Relaxed structures from a DFT study of the ligand transfer F* + HCOOH → HCOO* + HF, which hands HCOO to a top Zn atom (originally bonded to 4 F and 1 O) on fluorinated wurtzite ZnO(10-10), with 11.9 F per nm²

They can include metastable forms and reference structures, such as a clean host or a free molecule. Learned potentials proposed many of the starting structures, and made any amorphous part.

A slab (CF32H2O50Zn64), relaxed in r2SCAN+rVV10 with the first 72 atoms held:
149
Lattice="12.232 0 0 -5.4269 10.9622 0 0 0 27.5" pbc="T T F"
F 7.604 2.604 6
F 3.189 5.344 6
F -1.225 8.085 6
F 6.592 10.825 6
F 5.708 0.108 6.566
F 1.293 2.848 6.566
F 9.11 5.589 6.566
F 4.696 8.329 6.566
Zn 0.763 1.065 7.164
Zn 8.58 3.806 7.164
Zn 4.166 6.546 7.164
Zn -0.249 9.287 7.164
Zn 6.806 1.475 7.353
Zn 2.391 4.216 7.353
Zn -2.023 6.957 7.353
Zn 5.794 9.697 7.353
O 2.419 0.333 7.753
O 10.237 3.073 7.753
O 5.822 5.814 7.753
O 1.407 8.554 7.753
F 8.484 0.379 7.923
F 4.069 3.119 7.923
F -0.345 5.86 7.923
F 7.472 8.6 7.923
O 11.643 0.29 8.563
Zn 10.093 1.431 8.645
O 7.228 3.031 8.563
Zn 5.678 4.171 8.645
O 2.813 5.771 8.563
Zn 1.264 6.912 8.645
O -1.601 8.512 8.563
Zn -3.151 9.652 8.645
Zn 3.641 1.34 8.679
Zn -0.774 4.081 8.679
Zn 7.043 6.822 8.679
Zn 2.629 9.562 8.679
F 5.519 0.695 8.988
F 1.105 3.436 8.988
F 8.922 6.176 8.988
F 4.507 8.917 8.988
Zn 12.2 0.006 10.413
Zn 7.785 2.747 10.413
Zn 3.371 5.487 10.413
Zn -1.044 8.228 10.413
O 9.46 1.704 10.505
O 5.045 4.444 10.505
O 0.63 7.185 10.505
O -3.784 9.925 10.505
O 3.331 1.725 10.573
O -1.083 4.466 10.573
O 6.734 7.206 10.573
O 2.319 9.947 10.573
Zn 6.114 0.017 10.766
Zn 1.699 2.757 10.766
Zn -2.716 5.498 10.766
Zn 5.102 8.238 10.766
Zn 9.171 0.023 11.44
Zn 10.832 2.724 11.447
Zn 4.756 2.763 11.44
Zn 0.342 5.504 11.44
Zn 6.417 5.465 11.447
Zn -4.073 8.244 11.44
Zn 2.002 8.205 11.447
Zn -2.412 10.946 11.447
O 0.27 1.677 11.48
O 6.446 1.766 11.519
O 8.087 4.417 11.48
O 2.031 4.507 11.519
O -2.384 7.247 11.519
O 3.673 7.158 11.48
O -0.742 9.898 11.48
O 5.433 9.988 11.519
O 2.479 0.292 13.344
O 8.659 0.398 13.304
Zn 0.801 1.337 13.347
O 10.313 3.036 13.347
O 4.241 3.127 13.311
Zn 8.613 4.037 13.333
O 5.884 5.772 13.342
O -0.154 5.875 13.32
Zn 4.195 6.798 13.344
O 1.475 8.51 13.343
O 7.669 8.608 13.316
Zn -0.205 9.546 13.346
Zn 6.977 1.409 13.377
Zn 2.561 4.154 13.381
Zn -1.834 6.901 13.382
Zn 5.992 9.626 13.363
Zn 7.342 6.841 14.029
Zn 2.898 9.607 14.034
Zn 3.911 1.377 14.056
Zn -0.509 4.138 14.086
O 5.55 0.34 14.214
O 1.127 3.084 14.223
O 8.963 5.786 14.16
O 4.537 8.571 14.174
O 11.662 0.34 14.308
O 7.265 3.065 14.348
O 2.846 5.817 14.342
O -1.534 8.56 14.347
Zn 9.987 1.376 14.417
Zn 5.585 4.102 14.417
Zn -3.214 9.578 14.423
Zn 1.165 6.856 14.458
F 6.711 7.521 15.798
F 2.319 10.271 15.829
F 3.301 1.994 15.852
F -1.095 4.807 15.883
Zn 4.833 8.184 16.047
Zn 0.038 0.08 16.148
Zn 1.419 2.724 16.123
Zn 9.239 5.408 16.065
Zn 0.426 10.899 16.102
Zn 7.898 2.786 16.206
Zn 3.468 5.507 16.198
O 9.456 1.648 16.279
O 5.026 4.363 16.267
O 0.658 7.162 16.319
Zn -0.94 8.24 16.254
O -3.824 9.924 16.264
F -2.758 7.314 16.486
F 6.29 1.71 16.895
F 1.849 4.485 16.864
F 5.273 9.943 16.864
O 0.264 1.674 17.093
O 8.041 4.447 17.068
O 3.739 7.145 17.071
O -0.811 9.937 17.057
Zn 7.965 8.324 17.362
Zn 9.029 0.073 17.459
Zn 4.623 2.819 17.477
Zn -2.472 10.722 17.544
Zn 6.372 5.183 17.635
Zn 0.167 5.633 17.61
Zn 2.07 7.861 17.645
Zn 10.827 2.387 17.68
F 3.518 1.468 18.289
F -0.801 4.096 18.336
F 6.959 6.956 18.252
F 2.525 9.657 18.257
O -1.245 6.914 18.532
F 9.855 1.162 18.83
F 5.446 3.952 18.819
F -3.3 9.343 18.786
F 1.42 6.505 18.863
C -1.253 7.018 19.761
H -2.457 8.487 19.783
H -0.672 6.354 20.406
O -1.935 7.902 20.41

A slab (CF32H2O50Zn64), relaxed in r2SCAN+rVV10 with the first 72 atoms held:
149
Lattice="12.232 0 0 -5.4269 10.9622 0 0 0 27.5" pbc="T T F"
F 7.604 2.604 6
F 3.189 5.344 6
F -1.225 8.085 6
F 6.592 10.825 6
F 5.708 0.108 6.566
F 1.293 2.848 6.566
F 9.11 5.589 6.566
F 4.696 8.329 6.566
Zn 0.763 1.065 7.164
Zn 8.58 3.806 7.164
Zn 4.166 6.546 7.164
Zn -0.249 9.287 7.164
Zn 6.806 1.475 7.353
Zn 2.391 4.216 7.353
Zn -2.023 6.957 7.353
Zn 5.794 9.697 7.353
O 2.419 0.333 7.753
O 10.237 3.073 7.753
O 5.822 5.814 7.753
O 1.407 8.554 7.753
F 8.484 0.379 7.923
F 4.069 3.119 7.923
F -0.345 5.86 7.923
F 7.472 8.6 7.923
O 11.643 0.29 8.563
Zn 10.093 1.431 8.645
O 7.228 3.031 8.563
Zn 5.678 4.171 8.645
O 2.813 5.771 8.563
Zn 1.264 6.912 8.645
O -1.601 8.512 8.563
Zn -3.151 9.652 8.645
Zn 3.641 1.34 8.679
Zn -0.774 4.081 8.679
Zn 7.043 6.822 8.679
Zn 2.629 9.562 8.679
F 5.519 0.695 8.988
F 1.105 3.436 8.988
F 8.922 6.176 8.988
F 4.507 8.917 8.988
Zn 12.2 0.006 10.413
Zn 7.785 2.747 10.413
Zn 3.371 5.487 10.413
Zn -1.044 8.228 10.413
O 9.46 1.704 10.505
O 5.045 4.444 10.505
O 0.63 7.185 10.505
O -3.784 9.925 10.505
O 3.331 1.725 10.573
O -1.083 4.466 10.573
O 6.734 7.206 10.573
O 2.319 9.947 10.573
Zn 6.114 0.017 10.766
Zn 1.699 2.757 10.766
Zn -2.716 5.498 10.766
Zn 5.102 8.238 10.766
Zn 9.171 0.023 11.44
Zn 10.832 2.724 11.447
Zn 4.756 2.763 11.44
Zn 0.342 5.504 11.44
Zn 6.417 5.465 11.447
Zn -4.073 8.244 11.44
Zn 2.002 8.205 11.447
Zn -2.412 10.946 11.447
O 0.27 1.677 11.48
O 6.446 1.766 11.519
O 8.087 4.417 11.48
O 2.031 4.507 11.519
O -2.384 7.247 11.519
O 3.673 7.158 11.48
O -0.742 9.898 11.48
O 5.433 9.988 11.519
O 2.48 0.3 13.342
O 8.657 0.393 13.307
O 10.311 3.032 13.349
O 4.244 3.131 13.309
Zn 8.613 4.038 13.335
O 5.886 5.773 13.343
O -0.159 5.871 13.322
Zn 4.197 6.797 13.344
O 1.477 8.508 13.346
O 7.668 8.605 13.313
Zn -0.195 9.556 13.339
Zn 0.8 1.342 13.351
Zn 6.978 1.409 13.378
Zn 2.56 4.15 13.381
Zn -1.842 6.893 13.379
Zn 5.993 9.624 13.363
Zn 7.341 6.843 14.038
Zn 2.907 9.601 14.037
Zn 3.908 1.383 14.062
Zn -0.514 4.134 14.092
O 5.548 0.344 14.222
O 1.125 3.089 14.231
O 8.961 5.784 14.171
O 4.543 8.565 14.179
O 11.667 0.336 14.31
O 7.264 3.065 14.347
O 2.845 5.815 14.341
O -1.536 8.566 14.315
Zn 9.994 1.367 14.418
Zn 5.586 4.104 14.418
Zn 1.166 6.849 14.448
Zn -3.22 9.583 14.42
F 3.316 2.057 15.844
F 6.719 7.518 15.811
F 2.308 10.231 15.837
F -1.101 4.816 15.889
Zn 0.069 0.06 16.145
Zn 1.426 2.736 16.138
Zn 9.231 5.426 16.086
Zn 4.852 8.18 16.057
Zn 0.418 10.901 16.109
Zn 7.906 2.782 16.201
Zn 3.474 5.511 16.196
Zn -0.952 8.253 16.195
O 9.453 1.634 16.278
O 5.032 4.376 16.269
O 0.636 7.155 16.316
O -3.8 9.911 16.258
F -2.748 7.333 16.465
F 6.294 1.71 16.89
F 1.841 4.512 16.88
F 5.277 9.944 16.864
O 3.698 7.168 17.05
O 0.268 1.663 17.074
O 8.047 4.435 17.075
O -0.777 9.902 17.081
Zn 7.984 8.322 17.406
Zn 9.032 0.069 17.46
Zn 4.623 2.814 17.469
Zn 6.379 5.168 17.643
Zn 0.134 5.63 17.583
Zn 2.038 7.928 17.561
Zn -2.45 10.65 17.619
Zn 10.838 2.362 17.679
F 3.54 1.44 18.269
F -0.722 4.046 18.325
F 6.948 6.94 18.256
F 2.512 9.673 18.273
O -1.411 6.672 18.568
F 9.855 1.154 18.833
F 5.43 3.946 18.82
F -3.317 9.33 18.789
F 1.38 6.599 18.882
C -1.455 7.1 19.724
H 0.394 6.992 20.004
H -2.404 7.398 20.176
O -0.437 7.251 20.507

A slab (CF32H2O50Zn64), relaxed in r2SCAN+rVV10 with the first 72 atoms held:
149
Lattice="12.232 0 0 -5.4269 10.9622 0 0 0 27.5" pbc="T T F"
F 7.604 2.604 6
F 3.189 5.344 6
F -1.225 8.085 6
F 6.592 10.825 6
F 5.708 0.108 6.566
F 1.293 2.848 6.566
F 9.11 5.589 6.566
F 4.696 8.329 6.566
Zn 0.763 1.065 7.164
Zn 8.58 3.806 7.164
Zn 4.166 6.546 7.164
Zn -0.249 9.287 7.164
Zn 6.806 1.475 7.353
Zn 2.391 4.216 7.353
Zn -2.023 6.957 7.353
Zn 5.794 9.697 7.353
O 2.419 0.333 7.753
O 10.237 3.073 7.753
O 5.822 5.814 7.753
O 1.407 8.554 7.753
F 8.484 0.379 7.923
F 4.069 3.119 7.923
F -0.345 5.86 7.923
F 7.472 8.6 7.923
O 11.643 0.29 8.563
Zn 10.093 1.431 8.645
O 7.228 3.031 8.563
Zn 5.678 4.171 8.645
O 2.813 5.771 8.563
Zn 1.264 6.912 8.645
O -1.601 8.512 8.563
Zn -3.151 9.652 8.645
Zn 3.641 1.34 8.679
Zn -0.774 4.081 8.679
Zn 7.043 6.822 8.679
Zn 2.629 9.562 8.679
F 5.519 0.695 8.988
F 1.105 3.436 8.988
F 8.922 6.176 8.988
F 4.507 8.917 8.988
Zn 12.2 0.006 10.413
Zn 7.785 2.747 10.413
Zn 3.371 5.487 10.413
Zn -1.044 8.228 10.413
O 9.46 1.704 10.505
O 5.045 4.444 10.505
O 0.63 7.185 10.505
O -3.784 9.925 10.505
O 3.331 1.725 10.573
O -1.083 4.466 10.573
O 6.734 7.206 10.573
O 2.319 9.947 10.573
Zn 6.114 0.017 10.766
Zn 1.699 2.757 10.766
Zn -2.716 5.498 10.766
Zn 5.102 8.238 10.766
Zn 9.171 0.023 11.44
Zn 10.832 2.724 11.447
Zn 4.756 2.763 11.44
Zn 0.342 5.504 11.44
Zn 6.417 5.465 11.447
Zn -4.073 8.244 11.44
Zn 2.002 8.205 11.447
Zn -2.412 10.946 11.447
O 0.27 1.677 11.48
O 6.446 1.766 11.519
O 8.087 4.417 11.48
O 2.031 4.507 11.519
O -2.384 7.247 11.519
O 3.673 7.158 11.48
O -0.742 9.898 11.48
O 5.433 9.988 11.519
O 2.481 0.295 13.342
O 8.654 0.395 13.302
Zn 0.801 1.333 13.345
O 4.245 3.132 13.308
Zn 8.613 4.036 13.33
O 5.888 5.776 13.344
O -0.157 5.867 13.327
Zn 4.196 6.798 13.345
O 1.475 8.508 13.341
O 7.67 8.607 13.315
Zn -0.204 9.547 13.345
Zn 6.976 1.413 13.377
O 10.312 3.036 13.35
Zn 2.562 4.153 13.381
Zn -1.833 6.903 13.38
Zn 5.994 9.624 13.364
Zn 7.34 6.847 14.041
Zn 2.898 9.604 14.035
Zn 3.911 1.38 14.054
Zn -0.509 4.133 14.096
O 5.55 0.343 14.21
O 1.128 3.081 14.218
O 8.964 5.785 14.162
O 4.537 8.571 14.176
O 11.662 0.339 14.309
O 7.262 3.071 14.349
O 2.85 5.813 14.347
O -1.534 8.559 14.341
Zn 9.988 1.367 14.407
Zn 5.581 4.108 14.419
Zn -3.212 9.58 14.427
Zn 1.169 6.855 14.455
F 3.324 2.051 15.838
F 6.703 7.518 15.813
F 2.308 10.257 15.83
F -1.088 4.76 15.927
Zn 0.053 0.073 16.149
Zn 1.436 2.71 16.114
Zn 9.233 5.411 16.056
Zn 4.827 8.188 16.054
Zn 0.415 10.899 16.098
Zn 7.893 2.783 16.202
Zn 3.476 5.51 16.205
O 9.438 1.626 16.266
O 5.042 4.375 16.277
O 0.643 7.158 16.307
Zn -0.951 8.243 16.252
O -3.82 9.924 16.254
F -2.771 7.315 16.479
F 6.291 1.708 16.889
F 1.835 4.483 16.86
F 5.268 9.95 16.866
O 0.246 1.689 17.073
O 8.089 4.423 17.1
O 3.714 7.157 17.066
O -0.812 9.935 17.055
Zn 7.959 8.338 17.386
Zn 9.005 0.055 17.456
Zn 4.622 2.811 17.475
Zn 10.795 2.345 17.639
Zn 6.401 5.154 17.645
Zn 0.175 5.619 17.576
Zn -2.471 10.661 17.628
Zn 2.043 7.857 17.655
F 3.502 1.464 18.27
F 6.994 6.916 18.259
F 2.505 9.651 18.266
F -0.838 4.054 18.41
O -1.274 6.846 18.488
F 9.812 1.168 18.825
F 5.471 3.918 18.82
F 1.392 6.478 18.843
F -3.362 9.348 18.786
C -1.887 6.68 19.544
H -1.593 4.832 19.602
H -2.374 7.519 20.047
O -2.03 5.543 20.148

A slab (CF31HO50Zn64), relaxed in r2SCAN+rVV10 with the first 72 atoms held:
147
Lattice="12.232 0 0 -5.4269 10.9622 0 0 0 27.5" pbc="T T F"
F 7.604 2.604 6
F 3.189 5.344 6
F -1.225 8.085 6
F 6.592 10.825 6
F 5.708 0.108 6.566
F 1.293 2.848 6.566
F 9.11 5.589 6.566
F 4.696 8.329 6.566
Zn 0.763 1.065 7.164
Zn 8.58 3.806 7.164
Zn 4.166 6.546 7.164
Zn -0.249 9.287 7.164
Zn 6.806 1.475 7.353
Zn 2.391 4.216 7.353
Zn -2.023 6.957 7.353
Zn 5.794 9.697 7.353
O 2.419 0.333 7.753
O 10.237 3.073 7.753
O 5.822 5.814 7.753
O 1.407 8.554 7.753
F 8.484 0.379 7.923
F 4.069 3.119 7.923
F -0.345 5.86 7.923
F 7.472 8.6 7.923
O 11.643 0.29 8.563
Zn 10.093 1.431 8.645
O 7.228 3.031 8.563
Zn 5.678 4.171 8.645
O 2.813 5.771 8.563
Zn 1.264 6.912 8.645
O -1.601 8.512 8.563
Zn -3.151 9.652 8.645
Zn 3.641 1.34 8.679
Zn -0.774 4.081 8.679
Zn 7.043 6.822 8.679
Zn 2.629 9.562 8.679
F 5.519 0.695 8.988
F 1.105 3.436 8.988
F 8.922 6.176 8.988
F 4.507 8.917 8.988
Zn 12.2 0.006 10.413
Zn 7.785 2.747 10.413
Zn 3.371 5.487 10.413
Zn -1.044 8.228 10.413
O 9.46 1.704 10.505
O 5.045 4.444 10.505
O 0.63 7.185 10.505
O -3.784 9.925 10.505
O 3.331 1.725 10.573
O -1.083 4.466 10.573
O 6.734 7.206 10.573
O 2.319 9.947 10.573
Zn 6.114 0.017 10.766
Zn 1.699 2.757 10.766
Zn -2.716 5.498 10.766
Zn 5.102 8.238 10.766
Zn 9.171 0.023 11.44
Zn 10.832 2.724 11.447
Zn 4.756 2.763 11.44
Zn 0.342 5.504 11.44
Zn 6.417 5.465 11.447
Zn -4.073 8.244 11.44
Zn 2.002 8.205 11.447
Zn -2.412 10.946 11.447
O 0.27 1.677 11.48
O 6.446 1.766 11.519
O 8.087 4.417 11.48
O 2.031 4.507 11.519
O -2.384 7.247 11.519
O 3.673 7.158 11.48
O -0.742 9.898 11.48
O 5.433 9.988 11.519
O 2.483 0.293 13.346
O 8.663 0.395 13.302
O 10.3 3.042 13.341
O 4.246 3.13 13.308
Zn 8.605 4.055 13.341
O 5.877 5.769 13.339
O -0.157 5.876 13.317
Zn 4.195 6.802 13.347
O 1.474 8.517 13.338
O 7.661 8.615 13.309
Zn -0.208 9.553 13.349
Zn 0.806 1.335 13.35
Zn 6.979 1.408 13.38
Zn 2.567 4.149 13.378
Zn -1.84 6.893 13.378
Zn 5.977 9.623 13.372
Zn 7.305 6.864 14.036
Zn 2.912 9.6 14.038
Zn 3.912 1.381 14.059
Zn -0.505 4.127 14.054
O 5.545 0.343 14.218
O 1.129 3.089 14.23
O 8.939 5.818 14.174
O 4.541 8.554 14.211
O 11.673 0.335 14.313
O 7.259 3.071 14.347
O 2.841 5.815 14.338
O -1.535 8.546 14.349
Zn 10.001 1.37 14.407
Zn 5.578 4.107 14.43
Zn 1.173 6.865 14.434
Zn -3.217 9.572 14.419
F 3.323 2.078 15.834
F -1.149 4.827 15.829
F 6.706 7.504 15.823
F 2.301 10.27 15.799
Zn 0.102 0.024 16.14
Zn 1.438 2.735 16.134
Zn 9.168 5.449 16.07
Zn 4.831 8.17 16.109
Zn 0.43 10.913 16.114
Zn 7.906 2.792 16.203
Zn 3.445 5.535 16.197
Zn -0.925 8.261 16.229
O 9.468 1.664 16.261
O 5.002 4.401 16.271
O 0.667 7.15 16.305
O -3.784 9.853 16.262
F -2.628 7.247 16.734
F 6.282 1.736 16.878
F 1.795 4.535 16.908
F 5.293 9.945 16.853
O 0.302 1.635 17.062
O 8.007 4.45 17.068
O 3.628 7.179 17.086
O -0.779 9.925 17.08
Zn 9.066 0.119 17.439
Zn 0.027 5.598 17.4
Zn 4.614 2.826 17.466
Zn 8.008 8.308 17.473
Zn -2.452 10.653 17.642
Zn 10.87 2.336 17.66
Zn 6.351 5.183 17.659
Zn 2.01 7.954 17.683
F -0.762 4.044 18.245
F 2.56 9.772 18.227
F 3.52 1.461 18.26
F 6.886 6.962 18.261
F 9.883 1.183 18.836
F 5.4 3.959 18.826
O -0.802 6.719 18.799
F -3.364 9.402 18.82
O 1.123 7.712 19.386
C -0.085 7.416 19.562
H -0.561 7.796 20.476
